Relaxed surfaces of SnGe2 (I41/amd)

Miller indices refer to the conventional cell with roughly a = 4.2 Å, c = 18.0 Å. A slab's termination, or an adsorbate's site, needn't be the most stable one. Unless it was free, the lattice is the bulk crystal's, which may come from another functional.

A (112) slab (40 Ge and 20 Sn atoms), relaxed in r2SCAN:
60
Lattice="9.4928 0 0 0 11.9495 0 0 0 28.458" pbc="T T F"
Sn 4.699 8.37 7.734
Sn 9.439 11.05 7.769
Ge 3.392 2.103 7.99
Ge 8.136 5.374 7.978
Ge 1.904 8.913 8.152
Ge 6.656 10.509 8.16
Ge 5.872 6.173 9.036
Ge 5.156 0.435 9.126
Ge 1.126 1.307 9.056
Ge 0.407 7.033 9.127
Sn 8.583 3.14 9.678
Sn 3.859 4.321 9.7
Sn 8.407 9.157 10.038
Sn 3.634 10.271 10.01
Ge 6.582 1.638 10.795
Ge 1.838 5.817 10.781
Ge 6.491 7.534 11.012
Ge 1.746 11.898 11.035
Ge 0.105 4.356 11.827
Ge 4.881 3.123 11.866
Ge 4.755 8.953 12.007
Ge 0.042 10.454 12.054
Sn 2.796 7.347 12.748
Sn 7.548 0.094 12.756
Sn 2.952 1.522 12.8
Sn 7.693 5.974 12.787
Ge 0.926 2.975 13.704
Ge 5.681 4.534 13.743
Ge 5.636 10.481 13.737
Ge 0.902 8.895 13.782
Ge 8.637 1.561 14.676
Ge 3.858 5.922 14.715
Ge 3.902 11.925 14.721
Ge 8.612 7.481 14.754
Sn 6.743 3.108 15.71
Sn 1.846 4.482 15.671
Sn 6.586 8.934 15.658
Sn 1.99 10.362 15.702
Ge 0.004 0.002 16.404
Ge 4.783 1.502 16.451
Ge 9.433 6.1 16.631
Ge 4.657 7.333 16.592
Ge 3.048 2.922 17.446
Ge 7.793 10.508 17.423
Ge 7.701 4.639 17.677
Ge 2.957 8.818 17.663
Sn 5.904 0.185 18.448
Sn 1.132 1.299 18.42
Sn 5.68 6.134 18.758
Sn 0.956 7.316 18.78
Ge 9.132 3.423 19.331
Ge 4.383 10.021 19.332
Ge 3.667 4.283 19.422
Ge 8.412 9.149 19.402
Ge 7.634 1.543 20.306
Ge 2.882 11.896 20.298
Ge 1.403 5.082 20.48
Ge 6.146 8.353 20.468
Sn 4.839 2.086 20.724
Sn 0.099 11.355 20.689

A (112) slab (20 Ge and 10 Sn atoms), relaxed in r2SCAN with the first 10 atoms held:
30
Lattice="5.9748 0 0 0 9.4928 0 0 0 27.5346" pbc="T T F"
Ge 1.494 0.081 11.888
Ge 2.987 4.827 11.888
Sn 4.481 2.866 12.811
Sn 0 7.613 12.811
Ge 2.987 0.905 13.735
Ge 1.494 5.651 13.735
Ge 0 3.887 14.723
Ge 4.481 8.634 14.723
Sn 1.494 1.926 15.647
Sn 2.987 6.672 15.647
Sn 0.944 0.216 7.454
Sn 3.538 4.962 7.454
Ge 2.902 2.313 7.987
Ge 1.579 7.059 7.987
Ge 4.725 0.873 9.01
Ge 5.731 5.62 9.01
Sn 1.534 3.772 9.91
Sn 2.947 8.519 9.91
Ge 0.018 1.817 10.924
Ge 4.463 6.563 10.924
Ge 4.532 4.727 16.557
Ge 5.923 9.473 16.557
Ge 3.058 2.949 17.569
Ge 1.423 7.695 17.569
Sn 4.586 0.983 18.637
Sn 5.87 5.729 18.637
Ge 1.126 1.641 19.564
Ge 1.939 4.136 19.551
Ge 3.355 6.388 19.564
Ge 2.542 8.882 19.551

A (001) slab (16 Ge and 8 Sn atoms), relaxed in r2SCAN with the first 12 atoms held:
24
Lattice="4.2248 0 0 0 8.4496 0 0 0 30.7298" pbc="T T F"
Ge 0 2.112 11.645
Ge 0 6.337 11.645
Ge 0 0 13.008
Ge 0 4.225 13.008
Sn 2.112 0 14.579
Sn 2.112 4.225 14.579
Ge 2.112 2.112 16.15
Ge 2.112 6.337 16.15
Ge 0 2.112 17.513
Ge 0 6.337 17.513
Sn 0 0 19.085
Sn 0 4.225 19.085
Ge 0 0.607 6.985
Ge 0 2.974 7.798
Ge 2.112 0.067 8.36
Ge 2.112 4.162 8.403
Sn 2.112 6.369 9.986
Sn 2.112 2.024 10.131
Ge 2.112 0.092 20.631
Ge 2.112 4.153 20.709
Ge 2.112 6.329 22.035
Ge 2.112 2.075 22.163
Sn 0 7.498 23.078
Sn 0 1.867 23.893

A (103) slab (20 Ge and 10 Sn atoms), relaxed in r2SCAN:
30
Lattice="4.2248 0 0 -2.1124 11.0158 0 0 0 29.0465" pbc="T T F"
Ge 2.112 5.464 6.603
Ge 0 1.674 6.921
Ge 0 6.514 7.346
Sn 2.112 3.072 7.828
Sn 0 9.042 8.042
Ge 2.112 10.658 8.334
Ge 2.112 3.746 10.461
Sn 0 7.587 10.605
Ge 2.112 10.966 10.786
Ge 0 4.952 11.154
Sn 2.112 1.319 11.541
Ge 2.112 8.713 11.763
Sn 0 4.974 13.851
Ge 2.112 1.334 14.192
Ge 2.112 8.615 14.211
Ge 2.112 6.244 14.835
Ge 0 2.509 14.855
Sn 0 9.884 15.195
Ge 2.113 6.146 17.284
Sn 0 2.524 17.505
Ge 0 9.906 17.892
Ge 2.112 3.892 18.261
Sn 0 7.272 18.442
Ge 0 0.097 18.586
Ge 2.113 4.201 20.713
Sn 0 5.817 21.005
Sn 0 0.771 21.219
Ge 0 8.344 21.701
Ge 2.113 2.168 22.126
Ge 2.113 9.395 22.444

A (101) slab (16 Ge and 8 Sn atoms), relaxed in r2SCAN:
24
Lattice="4.2248 0 0 -2.1124 9.2548 0 0 0 29.7048" pbc="T T F"
Ge 0 6.051 7.489
Sn 2.112 4.499 7.919
Ge 0 0.845 8.114
Ge 2.112 2.019 8.874
Ge 0 6.68 9.909
Sn 2.112 8.322 10.131
Sn 2.112 3.399 11.22
Ge 0 4.928 11.674
Ge 0 0.069 12.585
Ge 2.112 1.375 12.952
Ge 0 5.791 13.998
Sn 2.112 7.331 14.335
Sn 2.112 2.453 15.37
Ge 0 3.993 15.707
Ge 2.112 8.409 16.752
Ge 2.112 0.46 17.12
Ge 0 4.856 18.031
Sn 2.112 6.385 18.485
Sn 2.112 1.462 19.574
Ge 0 3.103 19.795
Ge 2.112 7.765 20.83
Ge 0 8.938 21.591
Sn 2.112 5.285 21.786
Ge 0 3.733 22.216

A (211) slab (24 Ge and 12 Sn atoms), relaxed in r2SCAN with the first 14 atoms held:
36
Lattice="9.4469 0 0 2.8341 9.0598 0 0 0 25.0848" pbc="T T F"
Ge 9.447 7.891 10.428
Ge 4.723 3.411 10.898
Ge 9.447 2.055 11.04
Ge 7.558 6.634 11.51
Sn 2.834 5.072 11.674
Sn 7.558 0.591 12.144
Ge 5.668 8.088 12.307
Ge 10.392 3.608 12.777
Ge 5.668 2.252 12.919
Ge 3.779 6.831 13.389
Sn 8.502 5.269 13.553
Sn 3.779 0.788 14.023
Ge 11.336 8.285 14.187
Ge 6.613 3.805 14.656
Ge 3.471 3.633 7.134
Ge 8.453 0.9 7.185
Ge 4.465 5.714 8.146
Sn 10.629 4.332 8.211
Ge 3.339 7.994 8.381
Sn 6.169 0.59 8.524
Ge 8.45 2.935 8.914
Ge 3.871 1.965 9.063
Ge 11.244 6.465 9.643
Sn 6.592 4.876 9.686
Sn 1.917 0.378 10.17
Ge 1.791 2.375 14.792
Sn 4.696 5.443 15.427
Ge 9.579 6.961 15.399
Sn 9.252 1.028 16.016
Ge 7.554 8.429 16.146
Ge 2.964 3.736 16.519
Ge 7.58 3.048 16.866
Sn 5.131 1.928 16.952
Ge 3.594 7.822 17.145
Ge 5.861 6.973 17.361
Sn 10.984 5.96 17.633

A (105) slab (20 Ge and 10 Sn atoms), relaxed in r2SCAN with the first 12 atoms held:
30
Lattice="4.2248 0 0 -2.1124 13.8832 0 0 0 28.1656" pbc="T T F"
Ge 2.112 6.868 11.763
Sn 2.112 4.241 11.938
Sn 0 10.379 12.624
Ge 0 7.752 12.8
Ge 0 0.007 13.485
Ge 2.112 11.399 13.819
Ge 2.112 3.653 14.505
Sn 2.112 1.027 14.68
Sn 0 7.165 15.366
Ge 0 4.538 15.542
Ge 2.112 10.676 16.227
Ge 2.112 8.185 16.561
Sn 2.112 2.171 7.648
Ge 0 6.102 7.644
Ge 0 3.727 8.448
Sn 2.112 7.072 9.062
Ge 2.112 9.784 9.321
Sn 0 13.805 9.707
Ge 0 11.033 9.921
Ge 0 3.101 10.844
Ge 0 0.632 11.136
Ge 2.112 0.5 17.261
Sn 0 11.7 17.4
Sn 0 3.986 18.264
Ge 0 1.144 18.508
Ge 2.112 7.719 18.999
Ge 2.112 5.166 19.546
Sn 0 9.336 19.603
Ge 0 11.957 20.138
Ge 2.112 13.361 20.6

A (107) slab (40 Ge and 20 Sn atoms), relaxed in r2SCAN with the first 24 atoms held:
60
Lattice="8.4496 0 0 -2.1124 17.3158 0 0 0 25.0296" pbc="T T F"
Ge 0 2.067 10.745
Ge 4.225 2.067 10.745
Ge 2.112 16.87 10.68
Ge 6.337 16.87 10.68
Ge 0 9.823 11.294
Ge 4.225 9.823 11.294
Sn 0 12.445 11.537
Sn 4.225 12.445 11.537
Sn 2.112 2.885 12.086
Sn 6.337 2.885 12.086
Ge 2.112 5.506 12.329
Ge 6.337 5.506 12.329
Ge 2.112 13.262 12.878
Ge 6.337 13.262 12.878
Ge 2.112 15.775 12.943
Ge 6.337 15.775 12.943
Ge 0 6.215 13.493
Ge 4.225 6.215 13.493
Sn 0 8.837 13.735
Sn 4.225 8.837 13.735
Sn 0 16.593 14.285
Sn 4.225 16.593 14.285
Ge 2.112 1.898 14.527
Ge 6.337 1.898 14.527
Sn 2.11 1.378 7.099
Sn 6.339 1.429 7.09
Sn 2.693 10.155 7.531
Sn 5.756 10.155 7.535
Ge 0.01 2.671 8.35
Ge 4.215 2.663 8.348
Ge 2.178 12.537 8.513
Ge 6.272 12.538 8.512
Ge 0.006 5.03 8.984
Ge 4.22 5.016 8.991
Ge 0 13.685 9.077
Ge 4.224 13.832 9.096
Sn 4.225 16.538 9.149
Sn 0 16.442 9.153
Sn 2.12 6.429 9.793
Sn 6.33 6.417 9.793
Ge 2.123 9.192 10.006
Ge 6.326 9.184 10.007
Ge 2.093 9.779 15.104
Ge 6.357 9.787 15.102
Ge 2.107 12.406 15.224
Ge 6.344 12.416 15.226
Ge 0 2.141 15.866
Ge 4.225 2.223 15.882
Sn 0 4.866 15.987
Sn 4.223 5.05 15.991
Sn 4.22 13.834 16.117
Sn 0.006 13.851 16.107
Ge 2.025 6.453 16.493
Ge 6.423 6.452 16.491
Ge 0.007 16.36 17.011
Ge 4.218 16.351 17.006
Ge 1.318 8.627 17.211
Ge 7.129 8.627 17.206
Ge -0.003 0.3 17.776
Ge 4.228 0.328 17.79
